Relaxed crystal structures

BiCu4O4 (P4/nmm), relaxed in r2SCAN+rVV10:
{"group": "P4/nmm", "origin": 2, "cell": {"a": 8.862, "c": 3.235}, "sites": [["Bi", "2c", 0.25, 0.25, 0.3893], ["Cu", "8g", 0.0991, 0.9009, 0], ["O", "8i", 0.25, 0.0367, 0.9797]]}

BiCu4O4 (C2/m), relaxed in r2SCAN+rVV10:
{"group": "C2/m", "cell": {"a": 5.545, "b": 6.024, "c": 14.43, "beta": 93.39}, "sites": [["Cu", "4e", 0.25, 0.25, 0], ["O", "8j", 0.5147, 0.2534, 0.0925], ["Bi", "4i", 0.8815, 0, 0.1821], ["O", "4i", 0.2197, 0, 0.2709], ["Cu", "8j", 0.2258, 0.2295, 0.3541], ["O", "4i", 0.737, 0, 0.4163], ["Cu", "2c", 0, 0, 0.5], ["Cu", "2d", 0, 0.5, 0.5]]}

BiCu4O4 (P4/mmm), relaxed in r2SCAN+rVV10:
{"group": "P4/mmm", "cell": {"a": 4.057, "c": 6.534}, "sites": [["Bi", "1a", 0, 0, 0], ["Cu", "2h", 0.5, 0.5, 0.2411], ["Cu", "2e", 0, 0.5, 0.5], ["O", "4i", 0, 0.5, 0.2169]]}

BiCu2O3 (I4/mmm), relaxed in r2SCAN+rVV10:
{"group": "I4/mmm", "cell": {"a": 3.962, "c": 19.25}, "sites": [["Cu", "4c", 0, 0.5, 0], ["O", "8g", 0, 0.5, 0.0954], ["Cu", "4e", 0, 0, 0.0921], ["Bi", "4e", 0, 0, 0.3148], ["O", "4d", 0, 0.5, 0.25]]}

BiCu4O4 (P1), relaxed in r2SCAN+rVV10:
{"group": "P1", "cell": {"a": 4.069, "b": 4.098, "c": 57.746, "alpha": 91.49, "beta": 90.18, "gamma": 89.09}, "sites": [["O", "1a", 0, 0, 0], ["O", "1a", 0.5004, 0.4987, 0.0003], ["Cu", "1a", 0.257, 0.7678, 0.0227], ["Cu", "1a", 0.729, 0.2312, 0.0228], ["O", "1a", -0.0194, -0.0091, 0.0452], ["O", "1a", 0.4811, 0.5, 0.0449], ["Cu", "1a", 0.2578, 0.2321, 0.0667], ["Cu", "1a", 0.7581, 0.7215, 0.0672], ["O", "1a", 0.0356, -0.0379, 0.0888], ["O", "1a", 0.5355, 0.4534, 0.0891], ["Cu", "1a", 0.2607, 0.695, 0.1109], ["Cu", "1a", 0.7612, 0.1851, 0.1114], ["O", "1a", -0.0129, -0.082, 0.1334], ["O", "1a", 0.4865, 0.4272, 0.1331], ["Cu", "1a", 0.2401, 0.1838, 0.1553], ["Cu", "1a", 0.7625, 0.6522, 0.1555], ["O", "1a", 0.0129, -0.0831, 0.1775], ["O", "1a", 0.5086, 0.4187, 0.1778], ["Bi", "1a", 0.6325, 0.0457, 0.2008], ["O", "1a", 0.9075, 0.3349, 0.2244], ["Bi", "1a", 0.206, 0.6263, 0.2474], ["O", "1a", 0.2819, 0.2088, 0.2682], ["O", "1a", 0.7817, 0.7102, 0.2686], ["Bi", "1a", 0.7061, 0.1409, 0.2895], ["O", "1a", 0.4179, 0.8663, 0.3129], ["Bi", "1a", 0.1303, 0.5921, 0.3364], ["O", "1a", 0.0547, 0.023, 0.3573], ["O", "1a", 0.5547, 0.5232, 0.3575], ["Bi", "1a", 0.6318, 0.1074, 0.3784], ["O", "1a", 0.9211, 0.3979, 0.402], ["Bi", "1a", 0.211, 0.6911, 0.4254], ["O", "1a", 0.2847, 0.2754, 0.4463], ["O", "1a", 0.7878, 0.7724, 0.4466], ["Bi", "1a", 0.7242, 0.2173, 0.467], ["O", "1a", 0.398, 0.9038, 0.4886], ["Cu", "1a", 0.6316, 0.6838, 0.5105], ["Cu", "1a", 0.1721, 0.1444, 0.5105], ["O", "1a", 0.8985, 0.4171, 0.528], ["Cu", "1a", 0.1496, 0.6746, 0.5472], ["Cu", "1a", 0.6501, 0.1749, 0.5474], ["O", "1a", 0.4, 0.931, 0.5666], ["Cu", "1a", 0.6494, 0.6871, 0.5863], ["Cu", "1a", 0.1497, 0.1867, 0.5863], ["O", "1a", 0.8993, 0.4432, 0.606], ["Cu", "1a", 0.1502, 0.6999, 0.6252], ["Cu", "1a", 0.6502, 0.1999, 0.6252], ["O", "1a", 0.4012, -0.0433, 0.6444], ["Cu", "1a", 0.6516, 0.7137, 0.664], ["Cu", "1a", 0.1517, 0.2136, 0.664], ["O", "1a", 0.9021, 0.4705, 0.6837], ["Cu", "1a", 0.1531, 0.7273, 0.7029], ["Cu", "1a", 0.6531, 0.2273, 0.7029], ["O", "1a", 0.4041, -0.0159, 0.7221], ["Cu", "1a", 0.6548, 0.7412, 0.7418], ["Cu", "1a", 0.1548, 0.2412, 0.7418], ["O", "1a", 0.9055, 0.4984, 0.7615], ["Cu", "1a", 0.1565, 0.7551, 0.7807], ["Cu", "1a", 0.6564, 0.2551, 0.7807], ["O", "1a", 0.4074, 0.0119, 0.7999], ["Cu", "1a", 0.6583, 0.7693, 0.8195], ["Cu", "1a", 0.1583, 0.2692, 0.8195], ["O", "1a", 0.9092, 0.5266, 0.8392], ["Cu", "1a", 0.1602, 0.7839, 0.8584], ["Cu", "1a", 0.6597, 0.2834, 0.8584], ["O", "1a", 0.4104, 0.0409, 0.8776], ["Cu", "1a", 0.6609, 0.7989, 0.8975], ["Cu", "1a", 0.1608, 0.2988, 0.8973], ["O", "1a", 0.9121, 0.5558, 0.9172], ["Cu", "1a", 0.1813, 0.8341, 0.9341], ["Cu", "1a", 0.6405, 0.2925, 0.934], ["O", "1a", 0.4192, 0.0644, 0.9557], ["Bi", "1a", 0.1032, 0.3878, 0.9776]]}

BiCu4O4 (P1), relaxed in r2SCAN+rVV10:
{"group": "P1", "cell": {"a": 4.11, "b": 4.028, "c": 54.69, "alpha": 91.12, "beta": 87.49, "gamma": 90.01}, "sites": [["O", "1a", 0, 0, 0], ["O", "1a", 0.5008, 0.5, -0.0011], ["Cu", "1a", 0.2379, 0.2553, 0.0225], ["Cu", "1a", 0.734, 0.7588, 0.0225], ["O", "1a", 0.9713, 0.0143, 0.0462], ["O", "1a", 0.4714, 0.5143, 0.0459], ["Cu", "1a", 0.203, 0.7677, 0.0696], ["Cu", "1a", 0.7096, 0.2705, 0.0696], ["O", "1a", 0.9408, 0.0237, 0.0931], ["O", "1a", 0.4413, 0.5239, 0.0931], ["Cu", "1a", 0.1728, 0.2831, 0.1166], ["Cu", "1a", 0.6786, 0.7804, 0.1167], ["O", "1a", 0.9107, 0.0402, 0.1402], ["O", "1a", 0.4104, 0.5389, 0.1403], ["Cu", "1a", 0.1336, 0.7838, 0.1636], ["Cu", "1a", 0.6393, 0.2826, 0.1639], ["O", "1a", 0.8573, 0.0208, 0.1874], ["O", "1a", 0.3577, 0.5286, 0.1871], ["Cu", "1a", 0.1218, 0.2567, 0.2104], ["Cu", "1a", 0.6161, 0.752, 0.2109], ["O", "1a", 0.8806, -0.0113, 0.2338], ["O", "1a", 0.381, 0.4793, 0.2342], ["Cu", "1a", 0.0902, 0.7168, 0.2571], ["Cu", "1a", 0.5952, 0.2121, 0.2577], ["O", "1a", 0.8047, -0.06, 0.281], ["O", "1a", 0.3043, 0.4496, 0.2806], ["Cu", "1a", 0.0685, 0.1776, 0.304], ["Cu", "1a", 0.5632, 0.6726, 0.3045], ["O", "1a", 0.8267, -0.0907, 0.3274], ["O", "1a", 0.3267, 0.4012, 0.3277], ["Cu", "1a", 0.0475, 0.6499, 0.351], ["Cu", "1a", 0.5495, 0.1454, 0.3513], ["O", "1a", 0.7756, -0.1087, 0.3746], ["O", "1a", 0.2749, 0.3933, 0.3746], ["Cu", "1a", -0.0053, 0.1628, 0.3982], ["Cu", "1a", 0.5283, 0.6343, 0.3982], ["O", "1a", 0.7496, -0.0969, 0.422], ["O", "1a", 0.2487, 0.4063, 0.4218], ["Bi", "1a", 0.352, 0.0265, 0.4462], ["O", "1a", 0.6209, 0.3083, 0.4713], ["Bi", "1a", 0.881, 0.6262, 0.4959], ["O", "1a", -0.0579, 0.2041, 0.5185], ["O", "1a", 0.4408, 0.704, 0.5175], ["Bi", "1a", 0.3538, 0.1352, 0.5403], ["O", "1a", 0.0587, 0.8425, 0.565], ["Bi", "1a", 0.7668, 0.5519, 0.5902], ["O", "1a", 0.6802, -0.0156, 0.6129], ["O", "1a", 0.1802, 0.4828, 0.6118], ["Bi", "1a", 0.2424, 0.0639, 0.6347], ["O", "1a", 0.4982, 0.3793, 0.6594], ["Bi", "1a", 0.7785, 0.6658, 0.6846], ["O", "1a", 0.8441, 0.2436, 0.7065], ["O", "1a", 0.3409, 0.7402, 0.7069], ["Bi", "1a", 0.2534, 0.1737, 0.729], ["O", "1a", -0.0962, 0.9189, 0.7527], ["Bi", "1a", 0.6991, 0.5774, 0.7785], ["O", "1a", 0.608, -0.0564, 0.8072], ["O", "1a", 0.1177, 0.4621, 0.7974], ["Cu", "1a", 0.92, 0.2049, 0.8249], ["Cu", "1a", 0.2813, 0.701, 0.8262], ["Cu", "1a", 0.7788, 0.7113, 0.851], ["Cu", "1a", 0.3931, 0.2096, 0.8512], ["Cu", "1a", 0.8769, 0.218, 0.8751], ["Cu", "1a", 0.2674, 0.7156, 0.8752], ["Cu", "1a", 0.7568, 0.724, 0.9], ["Cu", "1a", 0.3592, 0.2228, 0.9], ["Cu", "1a", 0.8404, 0.2296, 0.925], ["Cu", "1a", 0.2467, 0.7305, 0.925], ["Cu", "1a", 0.7399, 0.7367, 0.9493], ["Cu", "1a", 0.3191, 0.2363, 0.9492], ["Cu", "1a", 0.7915, 0.2515, 0.9753], ["Cu", "1a", 0.2372, 0.7354, 0.9753]]}

BiCu4O4 (I4/mmm), relaxed in r2SCAN+rVV10:
{"group": "I4/mmm", "cell": {"a": 4.054, "c": 13.068}, "sites": [["Bi", "2a", 0, 0, 0], ["Cu", "4e", 0, 0, 0.3806], ["Cu", "4d", 0, 0.5, 0.25], ["O", "8g", 0, 0.5, 0.1085]]}

LaCu4O4 (P4/mmm), no spin, relaxed in r2SCAN+rVV10:
{"group": "P4/mmm", "cell": {"a": 6.254, "c": 3.352}, "sites": [["La", "1a", 0, 0, 0], ["Cu", "4o", 0.1983, 0.5, 0.5], ["O", "4k", 0.2128, 0.2128, 0.5]]}

BiCu4O4 (P1), relaxed in r2SCAN+rVV10:
{"group": "P1", "cell": {"a": 4.08, "b": 4.082, "c": 50.63, "alpha": 91, "beta": 88.11, "gamma": 89.43}, "sites": [["O", "1a", 0, 0, 0], ["O", "1a", 0.5063, 0.4963, -0.0024], ["Cu", "1a", 0.2633, 0.2293, 0.0241], ["Cu", "1a", 0.7696, 0.7307, 0.0241], ["O", "1a", 1.0267, -0.0335, 0.0496], ["O", "1a", 0.5239, 0.4658, 0.0489], ["Cu", "1a", 0.2564, 0.714, 0.0747], ["Cu", "1a", 0.7566, 0.2095, 0.0749], ["O", "1a", 0.983, -0.0486, 0.1003], ["O", "1a", 0.4834, 0.458, 0.0999], ["Cu", "1a", 0.2247, 0.2136, 0.1254], ["Cu", "1a", 0.7474, 0.6813, 0.1254], ["O", "1a", 0.9856, -0.0564, 0.1507], ["O", "1a", 0.4829, 0.4459, 0.151], ["Bi", "1a", 0.5939, 0.0686, 0.1772], ["O", "1a", 0.8589, 0.3543, 0.2041], ["Bi", "1a", 0.1409, 0.649, 0.2306], ["O", "1a", 0.2059, 0.2286, 0.2544], ["O", "1a", 0.7052, 0.7296, 0.2545], ["Bi", "1a", 0.6197, 0.1584, 0.2785], ["O", "1a", 0.3212, 0.8776, 0.3052], ["Bi", "1a", 1.0242, 0.5974, 0.3321], ["O", "1a", 0.9385, 0.0267, 0.3561], ["O", "1a", 0.4386, 0.5267, 0.356], ["Bi", "1a", 0.5047, 0.1082, 0.38], ["O", "1a", 0.7798, 0.4002, 0.4069], ["Bi", "1a", 0.0563, 0.693, 0.4337], ["O", "1a", 0.1188, 0.2741, 0.4577], ["O", "1a", 0.6221, 0.7708, 0.4577], ["Bi", "1a", 0.5479, 0.2145, 0.4812], ["O", "1a", 0.2118, 0.8943, 0.5058], ["Cu", "1a", 0.4342, 0.6727, 0.5307], ["Cu", "1a", 0.9746, 0.1323, 0.5308], ["O", "1a", 0.6927, 0.4034, 0.5506], ["Cu", "1a", 0.9342, 0.6584, 0.5727], ["Cu", "1a", 0.4346, 0.1587, 0.5729], ["O", "1a", 0.1749, 0.9126, 0.5949], ["Cu", "1a", 0.4151, 0.6672, 0.6173], ["Cu", "1a", 0.9156, 0.167, 0.6173], ["O", "1a", 0.656, 0.422, 0.6396], ["Cu", "1a", 0.897, 0.677, 0.6617], ["Cu", "1a", 0.397, 0.177, 0.6617], ["O", "1a", 0.1378, 0.9318, 0.6837], ["Cu", "1a", 0.3779, 0.6863, 0.7061], ["Cu", "1a", 0.878, 0.1862, 0.7061], ["O", "1a", 0.6183, 0.4406, 0.7284], ["Cu", "1a", 0.8595, 0.6949, 0.7505], ["Cu", "1a", 0.3596, 0.1949, 0.7505], ["O", "1a", 0.101, 0.9495, 0.7725], ["Cu", "1a", 0.3422, 0.7048, 0.7949], ["Cu", "1a", 0.8422, 0.2047, 0.7949], ["O", "1a", 0.5834, 0.4601, 0.8172], ["Cu", "1a", 0.8243, 0.7149, 0.8393], ["Cu", "1a", 0.3245, 0.2151, 0.8393], ["O", "1a", 0.0653, 0.9698, 0.8613], ["Cu", "1a", 0.3064, 0.724, 0.8836], ["Cu", "1a", 0.8053, 0.225, 0.8836], ["O", "1a", 0.5464, 0.4792, 0.9061], ["Cu", "1a", 0.787, 0.7331, 0.9282], ["Cu", "1a", 0.2883, 0.2345, 0.9282], ["O", "1a", 0.0284, 0.9888, 0.9497], ["Cu", "1a", 0.2748, 0.7365, 0.974], ["Cu", "1a", 0.7572, 0.2517, 0.9735]]}

BiCu4O4 (P-1), relaxed in r2SCAN+rVV10:
{"group": "P-1", "cell": {"a": 5.69, "b": 6.209, "c": 7.344, "alpha": 94.29, "beta": 99.35, "gamma": 116.16}, "sites": [["Bi", "2i", 0.4691, 0.9421, 0.7384], ["Cu", "1a", 0, 0, 0], ["Cu", "1b", 0, 0, 0.5], ["Cu", "1c", 0, 0.5, 0], ["Cu", "1e", 0.5, 0.5, 0], ["Cu", "2i", 0.048, 0.3889, 0.6633], ["Cu", "2i", 0.2659, 0.4214, 0.348], ["O", "2i", 0.1451, 0.0836, 0.2895], ["O", "2i", 0.2087, 0.8318, 0.0041], ["O", "2i", 0.3213, 0.7379, 0.4181], ["O", "2i", 0.4123, 0.551, 0.764]]}
